Relaxed surfaces of Y5Mo2W4O26 (P-1)

Miller indices refer to the conventional cell with roughly a = 6.8 Å, b = 6.8 Å, c = 25.2 Å, alpha = 93.9°, beta = 93.8°, gamma = 112.2°. A slab's termination, or an adsorbate's site, needn't be the most stable one. Unless it was free, the lattice is the bulk crystal's, which may come from another functional.

A (1-10) slab (8 Mo, 104 O, 16 W and 20 Y atoms, net moment 4 μB), relaxed in r2SCAN+U with the first 70 atoms held:
148
Lattice="7.5625 0 0 -2.6614 25.112 0 0 0 25.8986" pbc="T T F"
O 1.677 13.387 9.306
O 1.379 16.853 9.337
O 2.168 20.638 9.252
O 1.842 24.263 9.286
O 0.455 2.304 9.422
O 5.764 10.222 9.394
O 5.041 12.979 9.414
O -1.515 24.618 9.425
O 5.362 3.134 9.493
O 0.954 9.535 9.476
O 5.552 17.305 9.504
O 5.333 20.37 9.638
W 3.347 13.084 10.108
W -0.186 17.356 10.065
Y 0.071 20.636 10.073
W 0.175 24.531 10.114
Y 6.855 6.292 10.227
Y 3.398 16.845 10.163
Mo 3.628 20.351 10.225
Y -0.464 13.584 10.291
Y 3.944 24.104 10.281
Mo -0.457 9.87 10.442
W 6.709 2.682 10.532
O 3.413 14.69 10.903
O 0.185 22.905 10.89
O -0.422 15.774 10.969
O 3.652 21.93 11.104
O 6.186 1.08 11.241
O -0.288 4.262 11.299
O 6.544 8.333 11.26
O -0.025 11.404 11.28
O 0.094 18.594 11.348
O 3.099 0.624 11.357
O 3.05 11.892 11.354
O 3.371 19.015 11.386
O 5.233 6.067 12.013
O 5.554 13.191 12.045
O -2.057 24.458 12.043
O 0.947 6.488 12.051
O 1.066 13.678 12.12
O 2.06 16.75 12.14
O 1.329 20.821 12.1
O 2.418 24.002 12.159
O 4.952 3.152 12.295
O 1.464 9.309 12.43
O 0.857 2.177 12.51
O 5.191 10.392 12.496
W 1.895 22.401 12.868
Mo 1.499 15.212 12.957
Y 4.66 0.978 13.119
Y 1.506 11.499 13.109
Mo 4.976 4.731 13.175
Y 5.206 8.238 13.237
Y 1.75 18.791 13.172
W 0.866 0.552 13.286
Y 0.97 4.446 13.326
W 1.228 7.726 13.335
W 5.257 11.998 13.291
O 3.271 4.713 13.761
O 3.052 7.777 13.895
O 0.088 15.548 13.923
O 3.242 21.948 13.906
O 2.557 0.464 13.975
O 3.563 12.103 13.985
O 2.84 14.86 14.006
O 0.587 22.779 13.977
O 6.762 0.82 14.113
O 6.436 4.445 14.147
O -0.337 8.229 14.062
O -0.636 11.695 14.093
O 1.633 13.052 6.303
O 1.857 24.761 6.275
O 1.257 6.059 6.363
O 5.006 6.432 6.424
O 5.2 13.654 6.545
O 5.537 16.757 6.569
O -2.137 20.866 6.604
O -1.711 23.972 6.574
O 0.915 3.119 6.694
O 5.436 9.354 6.842
O 1.335 10.358 6.86
O 4.822 2.307 6.964
Mo 5.326 15.188 7.438
Mo 1.149 4.718 7.493
W -1.882 22.428 7.472
W 4.704 0.65 7.638
Y 0.906 0.981 7.616
W 5.075 7.724 7.645
Y 1.302 8.22 7.605
Y 5.288 11.518 7.595
W 1.465 11.988 7.619
Y 5.554 18.781 7.608
Y 4.884 4.503 7.757
O 3.383 8.204 8.065
O 2.749 4.411 8.213
O 6.436 0.418 8.265
O -0.492 4.788 8.316
O -0.261 12.154 8.271
O 2.973 0.816 8.423
O -0.708 7.773 8.378
O 3.199 11.747 8.378
O 3.851 15.385 8.387
O -0.394 22.152 8.405
O -0.829 15.001 8.475
O 4.294 22.649 8.551
O -0.193 18.859 8.713
O 3.657 18.674 8.767
O 1.246 6.369 8.991
O 4.963 6.33 9.054
O 3.641 18.754 14.346
O -0.206 18.717 14.408
O 4.947 6.408 14.633
O 1.234 6.224 14.686
O 4.31 2.434 14.848
O 1.871 10.082 14.924
O 1.435 2.931 14.994
O 4.753 9.697 15.013
O 5.405 13.337 15.022
O 1.751 17.309 15.021
O -1.931 24.266 14.977
O 1.303 12.929 15.128
O 1.531 20.293 15.083
O 2.168 24.665 15.134
O -1.71 20.676 15.192
O 5.222 16.881 15.332
Y 3.718 20.58 15.644
Y 3.049 6.301 15.792
W -0.424 13.096 15.781
Y 3.317 13.564 15.804
Y -0.26 16.864 15.794
W 3.529 17.359 15.754
Y 0.136 24.103 15.784
W 3.899 24.433 15.762
W 2.924 2.655 15.927
Mo -0.109 20.366 15.908
Mo 3.278 9.894 15.961
O 3.78 22.776 16.436
O -0.293 14.726 16.539
O 3.171 15.728 16.557
O 0.129 21.964 16.708
O 2.752 1.111 16.826
O 3.178 4.216 16.796
O 3.067 8.326 16.831
O 3.404 11.428 16.855
O 3.598 18.65 16.976
O -0.217 19.024 17.037
O 6.746 0.322 17.124
O -0.592 12.032 17.096

A (1-10) slab with H added as an adsorbate (1 H, 8 Mo, 104 O, 16 W and 20 Y atoms, net moment 3 μB), relaxed in r2SCAN+U with the first 50 atoms held:
149
Lattice="7.5625 0 0 -2.6614 25.112 0 0 0 25.8986" pbc="T T F"
O 1.633 13.052 6.303
O 1.857 24.761 6.275
O 1.257 6.059 6.363
O 5.006 6.432 6.423
O 5.2 13.654 6.544
O 5.537 16.757 6.568
O -2.137 20.866 6.603
O -1.711 23.972 6.573
O 0.915 3.119 6.693
O 5.436 9.354 6.842
O 1.335 10.358 6.859
O 4.822 2.307 6.963
Mo 5.326 15.188 7.438
Mo 1.149 4.718 7.493
W -1.882 22.428 7.472
W 4.704 0.65 7.638
Y 0.906 0.981 7.615
W 5.075 7.724 7.645
Y 1.302 8.22 7.604
Y 5.288 11.518 7.595
W 1.465 11.988 7.618
Y 5.554 18.781 7.607
Y 4.884 4.503 7.756
O 3.383 8.204 8.064
O 2.749 4.411 8.212
O 6.436 0.418 8.264
O -0.492 4.788 8.316
O -0.261 12.154 8.271
O 2.973 0.816 8.423
O -0.708 7.773 8.378
O 3.199 11.747 8.377
O 3.851 15.385 8.386
O -0.394 22.152 8.405
O -0.829 15.001 8.475
O 4.294 22.649 8.551
O -0.193 18.859 8.713
O 3.657 18.674 8.766
O 1.246 6.369 8.991
O 4.963 6.33 9.053
O 1.677 13.387 9.306
O 1.379 16.853 9.337
O 2.168 20.638 9.252
O 1.842 24.263 9.285
O 0.455 2.304 9.422
O 5.764 10.222 9.393
O 5.041 12.979 9.414
O -1.515 24.618 9.424
O 5.362 3.134 9.493
O 0.954 9.535 9.476
O 5.552 17.305 9.504
O 5.358 20.357 9.631
Y 0.08 20.639 10.043
W 3.335 13.104 10.087
Y 3.398 16.811 10.133
W -0.192 17.313 10.062
W 0.194 24.518 10.093
Y 6.841 6.318 10.222
Mo 3.636 20.379 10.212
Y -0.456 13.587 10.283
Y 3.926 24.122 10.29
W 6.717 2.71 10.541
Mo -0.453 9.876 10.451
O 3.422 14.668 10.963
O -0.41 15.778 11.024
O 0.214 22.938 10.978
O 3.631 21.929 11.126
O 6.144 1.102 11.2
O 0.005 11.427 11.244
O 3.106 0.656 11.284
O -0.285 4.303 11.3
O 6.54 8.355 11.29
O 3.041 11.875 11.291
O 0.075 18.575 11.314
O 3.376 19.038 11.356
O 5.203 6.083 12.049
O 1.283 20.804 12.031
O 0.933 6.534 12.11
O 1.084 13.679 12.121
O 2.067 16.75 12.08
O 2.413 24.022 12.138
O -2.109 24.516 12.131
O 4.949 3.213 12.224
O 5.621 13.197 12.153
O 0.733 2.192 12.412
O 1.45 9.319 12.352
O 5.292 10.446 12.465
W 1.825 22.406 12.771
Mo 1.541 15.223 12.923
Y 4.659 0.994 13.069
Y 1.524 11.521 13.11
Mo 4.921 4.734 13.177
Y 1.734 18.783 13.173
W 0.807 0.642 13.335
Y 0.904 4.476 13.341
W 1.243 7.806 13.346
Y 5.234 8.309 13.273
W 5.325 11.989 13.378
O 3.196 4.755 13.758
H -1.216 18.775 13.824
O 3.177 21.936 13.792
O 2.553 0.521 13.917
O 3.081 7.796 13.886
O 3.571 12.143 13.935
O 2.916 14.872 13.933
O 0.136 15.544 13.908
O 0.526 22.791 13.903
O -0.319 8.279 14.085
O 6.694 0.808 14.15
O 6.387 4.499 14.153
O -0.537 11.779 14.158
O -0.341 18.699 14.224
O 3.691 18.785 14.28
O 1.211 6.265 14.711
O 4.929 6.453 14.653
O 4.299 2.482 14.778
O 1.373 2.838 14.903
O 1.88 10.075 14.881
O 4.789 9.824 14.978
O 1.813 17.324 14.965
O 1.501 20.285 15.005
O 5.428 13.274 15.129
O -1.714 20.77 15.123
O -1.943 24.381 15.053
O 2.132 24.667 15.103
O 1.356 12.996 15.162
O 5.251 16.892 15.266
Y 3.707 20.612 15.554
Y -0.219 16.908 15.718
W 3.567 17.382 15.707
Y 0.126 24.099 15.731
W 2.887 2.641 15.842
Y 3.019 6.313 15.775
W -0.36 13.138 15.837
Y 3.347 13.631 15.787
Mo -0.12 20.414 15.832
W 3.85 24.465 15.772
Mo 3.291 9.938 15.932
O 3.752 22.78 16.375
O -0.274 14.796 16.538
O 3.217 15.767 16.543
O 3.083 4.192 16.729
O 0.147 21.97 16.682
O 2.764 1.12 16.771
O 3.117 8.377 16.802
O 3.378 11.45 16.844
O 3.63 18.694 16.909
O -0.238 19.039 16.918
O 6.611 0.316 17.172
O -0.454 12.102 17.182

A (1-10) slab with H added as an adsorbate (1 H, 8 Mo, 104 O, 16 W and 20 Y atoms, net moment 3 μB), relaxed in r2SCAN+U with the first 50 atoms held:
149
Lattice="7.5625 0 0 -2.6614 25.112 0 0 0 25.8986" pbc="T T F"
O 1.633 13.052 6.303
O 1.857 24.761 6.275
O 1.257 6.059 6.363
O 5.006 6.432 6.423
O 5.2 13.654 6.544
O 5.537 16.757 6.568
O -2.137 20.866 6.603
O -1.711 23.972 6.573
O 0.915 3.119 6.693
O 5.436 9.354 6.842
O 1.335 10.358 6.859
O 4.822 2.307 6.963
Mo 5.326 15.188 7.438
Mo 1.149 4.718 7.493
W -1.882 22.428 7.472
W 4.704 0.65 7.638
Y 0.906 0.981 7.615
W 5.075 7.724 7.645
Y 1.302 8.22 7.604
Y 5.288 11.518 7.595
W 1.465 11.988 7.618
Y 5.554 18.781 7.607
Y 4.884 4.503 7.756
O 3.383 8.204 8.064
O 2.749 4.411 8.212
O 6.436 0.418 8.264
O -0.492 4.788 8.316
O -0.261 12.154 8.271
O 2.973 0.816 8.423
O -0.708 7.773 8.378
O 3.199 11.747 8.377
O 3.851 15.385 8.386
O -0.394 22.152 8.405
O -0.829 15.001 8.475
O 4.294 22.649 8.551
O -0.193 18.859 8.713
O 3.657 18.674 8.766
O 1.246 6.369 8.991
O 4.963 6.33 9.053
O 1.677 13.387 9.306
O 1.379 16.853 9.337
O 2.168 20.638 9.252
O 1.842 24.263 9.285
O 0.455 2.304 9.422
O 5.764 10.222 9.393
O 5.041 12.979 9.414
O -1.515 24.618 9.424
O 5.362 3.134 9.493
O 0.954 9.535 9.476
O 5.552 17.305 9.504
O 5.359 20.359 9.622
Y 0.077 20.639 10.044
W 3.333 13.104 10.087
Y 3.398 16.808 10.137
W -0.191 17.315 10.063
W 0.195 24.517 10.093
Y 6.841 6.326 10.228
Mo 3.639 20.382 10.207
Y -0.464 13.586 10.281
Y 3.93 24.124 10.289
W 6.719 2.711 10.536
Mo -0.454 9.872 10.455
O 3.418 14.669 10.959
O -0.404 15.781 11.033
O 0.221 22.938 10.977
O 3.632 21.931 11.122
O 6.149 1.111 11.211
O -0.021 11.44 11.232
O 3.114 0.653 11.284
O -0.298 4.301 11.305
O 6.506 8.355 11.287
O 3.025 11.878 11.29
O 0.079 18.579 11.312
O 3.381 19.04 11.351
O 1.286 20.808 12.028
O 5.255 6.082 12.148
O 0.932 6.544 12.081
O 1.054 13.691 12.125
O 2.05 16.762 12.081
O 2.428 24.026 12.134
O -2.099 24.517 12.126
O 4.894 3.219 12.19
O 5.597 13.191 12.152
O 1.36 9.344 12.31
O 0.761 2.191 12.398
O 5.259 10.44 12.475
W 1.835 22.41 12.765
Mo 1.486 15.245 12.924
Y 4.669 0.985 13.073
Y 1.487 11.54 13.098
Y 1.749 18.802 13.141
Mo 4.973 4.678 13.208
W 0.824 0.647 13.325
Y 0.951 4.492 13.32
W 1.211 7.832 13.315
Y 5.195 8.299 13.297
W 5.288 11.987 13.378
O 3.269 4.828 13.831
O 3.186 21.93 13.784
O 2.568 0.526 13.913
O 3.015 7.817 13.856
O 3.533 12.16 13.929
O 2.862 14.895 13.934
O 0.089 15.566 13.919
O 0.541 22.809 13.892
O 6.715 0.817 14.146
O 6.447 4.379 14.135
O -0.344 8.279 14.093
O -0.572 11.78 14.158
O 3.649 18.769 14.291
O -0.215 18.733 14.371
O 1.171 6.25 14.685
O 4.331 2.514 14.751
O 1.414 2.862 14.884
O 5.1 6.516 14.857
O 1.838 10.1 14.86
O 4.746 9.843 14.978
O 1.748 17.346 14.976
O 1.523 20.31 15.039
O -1.927 24.382 15.048
O 5.39 13.268 15.136
O -1.708 20.703 15.134
O 2.151 24.677 15.096
O 1.315 13.004 15.159
H 5.963 6.381 15.267
O 5.22 16.903 15.323
Y 3.714 20.622 15.557
Y 3.033 6.356 15.7
W 3.528 17.405 15.714
Y 0.142 24.104 15.729
W 2.922 2.67 15.83
W -0.398 13.121 15.842
Y 3.305 13.645 15.777
Y -0.257 16.889 15.774
W 3.869 24.472 15.767
Mo 3.242 9.967 15.921
Mo -0.113 20.385 15.862
O 3.767 22.786 16.367
O 3.139 15.785 16.529
O -0.316 14.773 16.56
O 3.11 4.219 16.716
O 0.128 21.985 16.66
O 2.799 1.148 16.756
O 3.067 8.405 16.782
O 3.328 11.477 16.839
O 3.592 18.709 16.921
O -0.225 19.048 16.996
O 6.631 0.322 17.167
O -0.483 12.068 17.175

A (1-10) slab (8 Mo, 104 O, 16 W and 20 Y atoms, net moment 4 μB), relaxed in r2SCAN+U with the first 50 atoms held:
148
Lattice="7.5625 0 0 -2.6614 25.112 0 0 0 25.8986" pbc="T T F"
O 1.633 13.052 6.303
O 1.857 24.761 6.275
O 1.257 6.059 6.363
O 5.006 6.432 6.423
O 5.2 13.654 6.544
O 5.537 16.757 6.568
O -2.137 20.866 6.603
O -1.711 23.972 6.573
O 0.915 3.119 6.693
O 5.436 9.354 6.842
O 1.335 10.358 6.859
O 4.822 2.307 6.963
Mo 5.326 15.188 7.438
Mo 1.149 4.718 7.493
W -1.882 22.428 7.472
W 4.704 0.65 7.638
Y 0.906 0.981 7.615
W 5.075 7.724 7.645
Y 1.302 8.22 7.604
Y 5.288 11.518 7.595
W 1.465 11.988 7.618
Y 5.554 18.781 7.607
Y 4.884 4.503 7.756
O 3.383 8.204 8.064
O 2.749 4.411 8.212
O 6.436 0.418 8.264
O -0.492 4.788 8.316
O -0.261 12.154 8.271
O 2.973 0.816 8.423
O -0.708 7.773 8.378
O 3.199 11.747 8.377
O 3.851 15.385 8.386
O -0.394 22.152 8.405
O -0.829 15.001 8.475
O 4.294 22.649 8.551
O -0.193 18.859 8.713
O 3.657 18.674 8.766
O 1.246 6.369 8.991
O 4.963 6.33 9.053
O 1.677 13.387 9.306
O 1.379 16.853 9.337
O 2.168 20.638 9.252
O 1.842 24.263 9.285
O 0.455 2.304 9.422
O 5.764 10.222 9.393
O 5.041 12.979 9.414
O -1.515 24.618 9.424
O 5.362 3.134 9.493
O 0.954 9.535 9.476
O 5.552 17.305 9.504
O 5.358 20.358 9.622
Y 0.076 20.639 10.043
W 3.334 13.104 10.087
Y 3.398 16.808 10.138
W -0.192 17.314 10.063
W 0.195 24.518 10.093
Y 6.841 6.319 10.222
Mo 3.638 20.381 10.208
Y -0.459 13.586 10.283
Y 3.928 24.124 10.288
Mo -0.454 9.875 10.45
W 6.717 2.71 10.541
O 3.422 14.668 10.96
O -0.403 15.778 11.03
O 0.219 22.938 10.977
O 3.635 21.929 11.123
O 6.144 1.103 11.2
O -0.001 11.426 11.245
O 3.108 0.655 11.283
O -0.286 4.304 11.299
O 6.536 8.356 11.29
O 3.033 11.877 11.292
O 0.08 18.576 11.312
O 3.38 19.036 11.351
O 5.201 6.083 12.047
O 1.286 20.804 12.024
O 0.93 6.535 12.11
O 1.065 13.682 12.127
O 2.052 16.753 12.084
O 2.42 24.024 12.137
O -2.107 24.518 12.13
O 4.946 3.211 12.222
O 5.614 13.195 12.154
O 0.732 2.194 12.409
O 1.446 9.317 12.355
O 5.274 10.447 12.462
W 1.827 22.408 12.764
Mo 1.496 15.233 12.928
Y 4.661 0.995 13.069
Y 1.512 11.521 13.109
Y 1.751 18.797 13.139
Mo 4.919 4.734 13.174
W 0.809 0.644 13.333
Y 0.902 4.474 13.338
W 1.24 7.804 13.35
Y 5.229 8.313 13.274
W 5.308 11.988 13.378
O 3.193 4.753 13.755
O 3.176 21.927 13.785
O 2.555 0.521 13.913
O 3.08 7.793 13.888
O 3.553 12.153 13.93
O 2.873 14.879 13.936
O 0.097 15.542 13.926
O 0.528 22.796 13.89
O 6.384 4.494 14.15
O -0.324 8.278 14.086
O 6.696 0.807 14.151
O -0.554 11.772 14.157
O 3.653 18.757 14.287
O -0.211 18.718 14.37
O 1.209 6.265 14.712
O 4.927 6.45 14.652
O 4.298 2.48 14.778
O 1.372 2.832 14.899
O 1.871 10.072 14.88
O 4.779 9.834 14.975
O 1.755 17.33 14.972
O 1.525 20.296 15.039
O -1.939 24.38 15.047
O 5.41 13.263 15.135
O -1.706 20.687 15.133
O 2.137 24.66 15.103
O 1.336 12.98 15.173
O 5.228 16.892 15.321
Y 3.715 20.615 15.552
W 3.536 17.396 15.71
Y 0.128 24.086 15.728
W 2.885 2.635 15.84
Y 3.018 6.311 15.776
W -0.381 13.109 15.846
Y 3.324 13.635 15.78
Y -0.248 16.876 15.774
W 3.855 24.463 15.769
Mo 3.282 9.94 15.932
Mo -0.112 20.37 15.863
O 3.769 22.774 16.367
O 3.15 15.774 16.527
O -0.298 14.759 16.566
O 3.078 4.188 16.727
O 0.127 21.968 16.662
O 2.764 1.115 16.768
O 3.114 8.378 16.801
O 3.364 11.452 16.843
O 3.596 18.699 16.916
O -0.222 19.031 16.995
O 6.616 0.312 17.17
O -0.478 12.055 17.177
